Relaxed structures: Pm-3m NbO(100) on Fm-3m TaN(100)

1 cell of NbO(100) on 2 of TaN(100), with [001] along [001]; the film is strained by +4.3% and +4.3% in the plane and −1.8% along its normal. The learned potential PET-MAD placed the film on the substrate, for up to three pairs of terminations. DFT then relaxed up to 6 Å on each side of the interface, with the rest of the substrate held and the rest of the film rigid, and the same atoms of each slab alone.

The interface (12 N, 9 Nb, 9 O and 12 Ta atoms), relaxed in r2SCAN+rVV10:
42
Lattice="3.1032 3.1032 0 -3.1032 3.1032 0 0 0 38.4" pbc="T T F"
N -0.277 3.003 7.366
N 2.826 3.003 7.366
Ta 1.272 1.448 7.727
Ta 1.272 4.551 7.727
Ta -0.238 3.025 9.652
Ta 2.865 3.025 9.652
N 1.314 1.476 9.904
N 1.314 4.58 9.904
N -0.301 3.011 11.907
N 2.802 3.011 11.907
Ta 1.259 1.462 12.118
Ta 1.259 4.565 12.118
Ta -0.093 3.008 14.148
Ta 2.64 3.021 14.161
N -1.821 4.356 14.228
N 1.264 4.772 14.219
Ta 1.236 1.559 16.323
Ta 1.246 4.446 16.303
N -0.394 3.007 16.363
N 2.896 2.995 16.416
N 1.308 1.335 18.431
N 1.275 4.643 18.43
Ta -0.154 2.971 18.561
Ta 2.753 3.003 18.674
Nb 1.108 1.484 20.613
Nb 1.114 4.561 20.623
O -0.472 3.027 20.722
O 1.087 1.47 22.713
Nb 2.631 3.026 22.701
O 1.087 4.582 22.715
Nb 1.119 1.438 24.771
O -0.445 3.021 24.757
Nb 1.109 4.603 24.77
O 1.101 1.452 26.828
Nb 2.623 3.029 26.786
O 1.092 4.596 26.827
O -0.451 3.021 28.856
Nb 1.102 1.515 28.974
Nb 1.136 4.52 28.97
Nb 2.631 3.037 30.835
O 1.108 1.472 30.964
O 1.118 4.566 30.963

The strained slab of Pm-3m NbO(100) alone (9 Nb and 9 O atoms), relaxed in r2SCAN+rVV10:
18
Lattice="3.1032 3.1032 0 -3.1032 3.1032 0 0 0 24" pbc="T T F"
O -0.383 3.077 6.719
Nb 1.156 1.515 7.043
Nb 1.186 4.614 7.038
O 1.182 1.499 9.029
Nb 2.715 3.068 8.962
O 1.166 4.63 9.028
Nb 1.166 1.539 11.135
O -0.388 3.068 11.072
Nb 1.184 4.59 11.13
Nb 2.698 3.072 13.128
O 1.176 1.495 13.17
O 1.166 4.639 13.169
O -0.377 3.064 15.198
Nb 1.177 1.558 15.316
Nb 1.21 4.563 15.312
Nb 2.705 3.08 17.177
O 1.183 1.515 17.306
O 1.192 4.609 17.305
